Relaxed surfaces of Ba3Ga2O6 (I4/mmm)

Miller indices refer to the conventional cell with roughly a = 4.0 Å, c = 21.5 Å. A slab's termination, or an adsorbate's site, needn't be the most stable one. Unless it was free, the lattice is the bulk crystal's, which may come from another functional.

A (001) slab (3 Ba, 2 Ga and 6 O atoms), relaxed in r2SCAN:
11
Lattice="3.9537 0 0 0 3.9537 0 0 0 24.0973" pbc="T T F"
O 0 0 7.91
Ba 1.977 1.977 8.105
Ga 0 0 9.763
O 1.977 0 10.154
O 0 1.977 10.154
Ba 1.977 1.977 12.049
O 1.977 0 13.943
O 0 1.977 13.943
Ga 0 0 14.334
Ba 1.977 1.977 15.992
O 0 0 16.187

A (001) slab (6 Ba, 4 Ga and 12 O atoms), relaxed in r2SCAN with the first 12 atoms held:
22
Lattice="3.9537 0 0 0 3.9537 0 0 0 34.9145" pbc="T T F"
Ba 1.977 1.977 12.049
O 1.977 0 13.931
O 0 1.977 13.931
Ga 0 0 14.332
Ba 1.977 1.977 15.979
O 0 0 16.197
O 1.977 1.977 18.717
Ba 0 0 18.936
Ga 1.977 1.977 20.582
O 1.977 0 20.984
O 0 1.977 20.984
Ba 0 0 22.866
O 0 0 7.91
Ba 1.977 1.977 8.105
Ga 0 0 9.763
O 1.977 0 10.154
O 0 1.977 10.154
O 1.977 0 24.76
O 0 1.977 24.76
Ga 1.977 1.977 25.151
Ba 0 0 26.81
O 1.977 1.977 27.004
